Relaxed surfaces of Rb3V5Na2Cs2Ag8O20 (I222)

Miller indices refer to the conventional cell with roughly a = 29.1 Å, b = 5.8 Å, c = 7.5 Å. A slab's termination, or an adsorbate's site, needn't be the most stable one. Unless it was free, the lattice is the bulk crystal's, which may come from another functional.

A (100) slab (8 Ag, 2 Cs, 2 Na, 20 O, 3 Rb and 5 V atoms), relaxed in r2SCAN+rVV10 with the first 12 atoms held:
40
Lattice="5.8273 0 0 0 7.4697 0 0 0 29.9497" pbc="T T F"
O 1.995 1.075 12.998
O 3.833 6.395 12.998
O 4.829 2.743 13.959
O 0.999 4.727 13.959
Cs 0 0 14.874
Ag 2.908 1.89 14.986
V 0 3.735 14.958
Ag 2.919 5.58 14.986
O 0.978 2.753 15.975
O 4.849 4.717 15.975
O 3.915 1.018 16.898
O 1.913 6.452 16.898
O 4.875 2.679 8.222
O 0.953 4.79 8.222
Rb 0 0 8.977
Ag 2.999 2.304 9.241
V 0 3.735 9.154
Ag 2.829 5.166 9.241
O 1.046 2.721 10.14
O 4.781 4.749 10.14
O 3.976 0.925 11.009
O 1.852 6.545 11.009
V 2.914 0 12.001
Ag 0.003 1.831 12.024
Ag 5.824 5.639 12.024
Rb 2.914 3.735 12.174
Rb 2.914 3.735 17.73
V 2.914 0 17.875
Na 0 1.804 17.871
Na 0 5.666 17.871
O 1.887 0.971 18.849
O 3.94 6.499 18.849
O 4.841 2.7 19.737
O 0.987 4.77 19.737
Ag 2.862 2.298 20.623
Ag 2.966 5.172 20.623
V 0 3.735 20.744
Cs 0 0 21.159
O 1.012 2.741 21.685
O 4.816 4.729 21.685

A (010) slab (32 Ag, 8 Cs, 8 Na, 80 O, 12 Rb and 20 V atoms), relaxed in r2SCAN+rVV10 with the first 60 atoms held:
160
Lattice="7.4697 0 0 0 29.0613 0 0 0 27.2341" pbc="T T F"
Ag 5.669 5.833 12.15
Ag 1.801 23.229 12.15
Na 1.872 0 12.16
Na 5.597 0 12.16
V 0 2.901 12.16
Cs 3.735 2.985 12.16
Ag 1.801 5.833 12.171
V 0 8.687 12.16
Rb 3.735 8.733 12.16
Ag 1.89 11.657 12.155
Ag 5.58 11.657 12.166
V 0 14.531 12.16
Rb 3.735 14.531 12.16
Ag 1.89 17.404 12.166
Ag 5.58 17.404 12.155
Rb 3.735 20.328 12.16
V 0 20.374 12.16
Ag 5.669 23.229 12.171
Cs 3.735 26.076 12.16
V 0 26.16 12.16
O 0.982 1.884 13.138
O 6.395 9.669 13.079
O 1.075 19.392 13.079
O 6.488 27.177 13.138
O 6.477 3.901 13.159
O 0.953 7.706 13.217
O 1.018 13.57 13.161
O 6.452 15.491 13.161
O 6.517 21.355 13.217
O 0.992 25.161 13.159
O 4.688 6.824 14.017
O 2.782 22.237 14.017
O 4.752 0.961 14.073
O 2.743 10.63 14.075
O 4.717 12.647 14.096
O 2.753 16.414 14.096
O 4.727 18.431 14.075
O 2.717 28.101 14.073
O 2.66 4.861 14.155
O 4.809 24.2 14.155
Rb 0 0 15.074
V 3.735 0 15.074
Ag 1.845 2.873 15.068
Ag 5.624 2.873 15.079
Rb 0 5.797 15.074
V 3.735 5.843 15.074
Ag 1.934 8.698 15.084
Ag 5.535 8.698 15.063
Cs 0 11.546 15.074
V 3.735 11.63 15.074
Na 1.862 14.531 15.074
Na 5.607 14.531 15.074
V 3.735 17.431 15.074
Cs 0 17.515 15.074
Ag 1.934 20.363 15.063
Ag 5.535 20.363 15.084
V 3.735 23.218 15.074
Rb 0 23.264 15.074
Ag 1.845 26.188 15.079
Ag 5.624 26.188 15.068
O 4.76 0.994 8.241
O 4.766 6.793 8.228
O 2.704 22.268 8.228
O 2.71 28.067 8.241
O 2.728 4.806 8.301
O 2.674 10.595 8.346
O 4.695 12.568 8.314
O 2.775 16.494 8.314
O 4.795 18.466 8.346
O 4.741 24.256 8.301
Cs 7.441 11.438 9.018
Cs 0.029 17.624 9.018
Rb 0 0 9.076
Rb 0.046 5.79 9.116
Rb 7.424 23.271 9.116
V 3.735 0 9.171
V 3.786 5.799 9.195
V 3.684 23.262 9.195
Ag 5.231 2.832 9.261
Ag 2.322 2.925 9.261
Ag 5.204 8.62 9.299
Ag 2.346 8.71 9.303
V 3.735 11.581 9.267
V 3.735 17.48 9.267
Ag 2.266 20.441 9.299
Ag 5.123 20.351 9.303
Ag 5.148 26.137 9.261
Ag 2.239 26.23 9.261
Na 5.345 14.421 9.374
Na 2.124 14.64 9.374
O 4.896 4.818 10.13
O 2.573 24.244 10.13
O 2.673 0.96 10.179
O 2.757 6.783 10.233
O 4.81 10.57 10.236
O 2.771 12.652 10.246
O 4.698 16.409 10.246
O 2.66 18.491 10.236
O 4.713 22.278 10.233
O 4.797 28.102 10.179
O 6.552 7.681 11.094
O 6.482 13.547 11.141
O 0.988 15.514 11.141
O 0.918 21.38 11.094
O 6.504 1.881 11.175
O 0.984 3.904 11.157
O 1.042 9.688 11.232
O 6.428 19.374 11.232
O 6.486 25.157 11.157
O 0.966 27.181 11.175
O 4.776 4.843 16.002
O 2.693 24.218 16.002
O 2.747 0.983 16.093
O 2.817 6.85 16.14
O 4.719 10.627 16.077
O 2.769 12.65 16.059
O 4.701 16.411 16.059
O 2.751 18.435 16.077
O 4.653 22.211 16.14
O 4.723 28.078 16.093
O 6.506 1.878 16.988
O 1.075 3.961 16.998
O 6.492 7.748 17.001
O 0.978 21.314 17.001
O 6.395 25.101 16.998
O 0.964 27.183 16.988
O 1.162 9.713 17.104
O 6.408 13.571 17.056
O 1.062 15.49 17.056
O 6.308 19.348 17.104
Na 1.61 0.109 17.86
Ag 6.081 5.82 17.931
Ag 1.469 5.91 17.935
Ag 1.388 23.241 17.931
Ag 6.001 23.151 17.935
Na 5.859 28.952 17.86
V 0 2.95 17.967
V 0.051 8.732 18.039
Ag 6.057 11.606 17.973
Ag 1.496 11.699 17.974
Ag 5.974 17.362 17.974
Ag 1.413 17.455 17.973
V 7.419 20.33 18.039
V 0 26.112 17.967
Rb 3.78 8.74 18.119
V 0 14.531 18.063
Rb 3.689 20.321 18.119
Cs 3.706 3.093 18.216
Rb 3.735 14.531 18.158
Cs 3.764 25.968 18.216
O 0.96 1.963 18.92
O 6.409 3.935 18.888
O 6.463 9.725 18.934
O 1.007 19.336 18.934
O 1.061 25.126 18.888
O 6.51 27.098 18.92
O 1.031 7.738 19.007
O 1.025 13.536 18.993
O 6.445 15.525 18.993
O 6.438 21.324 19.007

A (100) slab (8 Ag, 2 Cs, 2 Na, 20 O, 3 Rb and 5 V atoms), relaxed in r2SCAN+rVV10:
40
Lattice="5.8273 0 0 0 7.4697 0 0 0 30.0283" pbc="T T F"
O 4.821 2.722 8.209
O 1.006 4.748 8.209
Rb 0 0 9.032
V 0 3.735 9.137
Ag 2.954 2.301 9.206
Ag 2.873 5.168 9.206
O 0.979 2.652 10.113
O 4.848 4.818 10.113
O 3.926 0.972 11.07
O 1.901 6.497 11.07
V 2.914 0 12.069
Ag 0.005 1.749 12.101
Ag 5.822 5.721 12.101
Cs 2.914 3.735 12.161
O 1.946 0.99 13.099
O 3.882 6.48 13.099
O 4.838 2.705 14.055
O 0.989 4.764 14.055
Rb 0 0 15.014
Na 2.914 1.834 15.014
V 0 3.735 15.014
Na 2.914 5.636 15.014
O 0.989 2.705 15.974
O 4.838 4.764 15.974
O 3.882 0.99 16.929
O 1.946 6.48 16.929
Ag 5.822 1.749 17.927
Cs 2.914 3.735 17.868
Ag 0.005 5.721 17.927
V 2.914 0 17.96
O 1.901 0.972 18.958
O 3.926 6.497 18.958
O 4.848 2.652 19.915
O 0.979 4.818 19.915
Ag 2.873 2.301 20.822
Ag 2.954 5.168 20.822
V 0 3.735 20.892
Rb 0 0 20.996
O 1.006 2.722 21.819
O 4.821 4.748 21.819

A (001) slab (24 Ag, 6 Cs, 6 Na, 60 O, 9 Rb and 15 V atoms), relaxed in r2SCAN+rVV10:
120
Lattice="5.8273 0 0 0 29.0613 0 0 0 27.629" pbc="T T F"
Na 2.914 0 8.053
Ag 2.995 11.611 8.818
Ag 2.832 17.45 8.818
Ag 2.977 5.714 8.875
Ag 2.85 23.347 8.875
O 2.031 3.874 8.963
O 2.191 9.709 9.017
O 3.637 19.353 9.017
O 3.796 25.187 8.963
O 3.807 1.663 9.135
O 3.853 13.471 9.141
O 1.974 15.59 9.141
O 2.021 27.398 9.135
O 3.94 7.511 9.232
O 1.887 21.55 9.232
V 2.933 2.828 10.011
Cs 0.069 11.485 10.035
Cs 5.758 17.577 10.035
V 2.894 26.234 10.011
Rb 0.065 5.726 10.147
V 2.974 8.639 10.111
V 2.914 14.531 10.125
V 2.853 20.422 10.111
Rb 5.762 23.335 10.147
Rb 0 0 10.179
O 1.873 1.933 11.032
O 3.968 3.798 11.016
O 1.859 25.263 11.016
O 3.954 27.128 11.032
O 1.838 7.758 11.068
O 1.894 13.594 11.14
O 3.934 15.468 11.14
O 3.989 21.303 11.068
O 3.938 9.584 11.185
O 1.889 19.477 11.185
Na 2.914 0 11.822
Ag 2.929 5.768 11.921
Na 0 14.531 11.878
Ag 2.898 23.293 11.921
Ag 0.006 2.858 11.971
Ag 2.959 11.629 12
Ag 2.868 17.433 12
Ag 5.822 26.203 11.971
Ag 0.026 8.69 12.093
Ag 5.802 20.371 12.093
O 4.816 0.941 12.789
O 0.95 4.852 12.753
O 4.775 6.784 12.844
O 1.035 10.654 12.841
O 4.872 12.641 12.798
O 0.956 16.42 12.798
O 4.793 18.408 12.841
O 1.052 22.277 12.844
O 4.877 24.209 12.753
O 1.011 28.121 12.789
V 0 0 13.814
Cs 2.914 2.922 13.814
V 0 5.819 13.814
Rb 2.914 8.7 13.814
V 0 11.64 13.814
Rb 2.914 14.531 13.814
V 0 17.421 13.814
Rb 2.914 20.361 13.814
V 0 23.242 13.814
Cs 2.914 26.14 13.814
O 1.011 0.941 14.84
O 1.052 6.784 14.784
O 4.793 10.654 14.788
O 0.956 12.641 14.831
O 4.872 16.42 14.831
O 1.035 18.408 14.788
O 4.775 22.277 14.784
O 4.816 28.121 14.84
O 4.877 4.852 14.876
O 0.95 24.209 14.876
Ag 5.802 8.69 15.536
Ag 0.026 20.371 15.536
Ag 2.868 11.629 15.629
Ag 2.959 17.433 15.629
Ag 5.822 2.858 15.658
Ag 2.898 5.768 15.708
Ag 2.929 23.293 15.708
Ag 0.006 26.203 15.658
Na 2.914 0 15.807
Na 0 14.531 15.751
O 1.889 9.584 16.444
O 3.938 19.477 16.444
O 3.934 13.594 16.488
O 1.894 15.468 16.488
O 3.954 1.933 16.597
O 1.859 3.798 16.613
O 3.989 7.758 16.561
O 1.838 21.303 16.561
O 3.968 25.263 16.613
O 1.873 27.128 16.597
Rb 0 0 17.45
Rb 5.762 5.726 17.482
V 2.853 8.639 17.518
V 2.914 14.531 17.504
V 2.974 20.422 17.518
Rb 0.065 23.335 17.482
V 2.894 2.828 17.618
Cs 5.758 11.485 17.594
Cs 0.069 17.577 17.594
V 2.933 26.234 17.618
O 1.887 7.511 18.397
O 3.94 21.55 18.397
O 2.021 1.663 18.494
O 1.974 13.471 18.488
O 3.853 15.59 18.488
O 3.807 27.398 18.494
O 3.637 9.709 18.612
O 2.191 19.353 18.612
O 3.796 3.874 18.666
O 2.031 25.187 18.666
Ag 2.85 5.714 18.754
Ag 2.832 11.611 18.811
Ag 2.995 17.45 18.811
Ag 2.977 23.347 18.754
Na 2.914 0 19.576

A (100) slab (16 Ag, 4 Cs, 4 Na, 40 O, 6 Rb and 10 V atoms), relaxed in r2SCAN+rVV10 with the first 44 atoms held:
80
Lattice="5.8273 0 0 0 7.4697 0 0 0 44.4803" pbc="T T F"
Cs 0 0 14.874
Ag 2.908 1.89 14.986
V 0 3.735 14.958
Ag 2.919 5.58 14.986
O 0.978 2.753 15.975
O 4.849 4.717 15.975
O 3.915 1.018 16.898
O 1.913 6.452 16.898
V 2.914 0 17.859
Na 0 1.862 17.859
Rb 2.914 3.735 17.859
Na 0 5.607 17.859
O 1.913 1.018 18.82
O 3.915 6.452 18.82
O 4.849 2.753 19.743
O 0.978 4.717 19.743
Ag 2.919 1.89 20.733
Ag 2.908 5.58 20.733
Cs 0 0 20.844
V 0 3.735 20.76
O 0.999 2.743 21.76
O 4.829 4.727 21.76
O 3.833 1.075 22.721
O 1.995 6.395 22.721
V 2.914 0 23.702
Ag 5.817 1.934 23.692
Rb 2.914 3.735 23.657
Ag 0.01 5.535 23.692
O 1.857 0.953 24.683
O 3.97 6.517 24.683
O 4.771 2.782 25.566
O 1.057 4.688 25.566
V 0 3.735 26.547
Rb 0 0 26.592
Ag 2.903 1.801 26.557
Ag 2.924 5.669 26.557
O 0.919 2.66 27.528
O 4.908 4.809 27.528
O 3.912 0.992 28.489
O 1.915 6.477 28.489
Cs 2.914 3.735 29.405
V 2.914 0 29.489
Ag 0.006 1.845 29.516
Ag 5.822 5.624 29.516
O 4.875 2.68 8.216
O 0.952 4.79 8.216
Rb 0 0 8.953
V 0 3.735 9.148
Ag 3 2.303 9.237
Ag 2.827 5.166 9.237
O 1.048 2.722 10.133
O 4.779 4.748 10.133
O 3.992 0.907 10.987
O 1.835 6.562 10.987
V 2.914 0 11.978
Ag 0.005 1.824 12.016
Ag 5.822 5.645 12.016
Rb 2.914 3.735 12.172
O 2.02 1.094 12.974
O 3.807 6.376 12.974
O 4.841 2.734 13.958
O 0.986 4.736 13.958
O 1.956 1 30.506
O 3.871 6.469 30.506
O 4.889 2.668 31.455
O 0.938 4.802 31.455
Rb 0 0 32.256
Na 2.937 1.942 32.416
V 0 3.735 32.435
Na 2.891 5.528 32.416
O 1.072 2.811 33.406
O 4.755 4.659 33.406
O 3.908 1.03 34.274
O 1.919 6.44 34.274
Ag 0.062 1.442 35.144
Ag 5.765 6.027 35.144
V 2.914 0 35.279
Cs 2.914 3.735 35.732
O 1.904 0.996 36.221
O 3.923 6.474 36.221
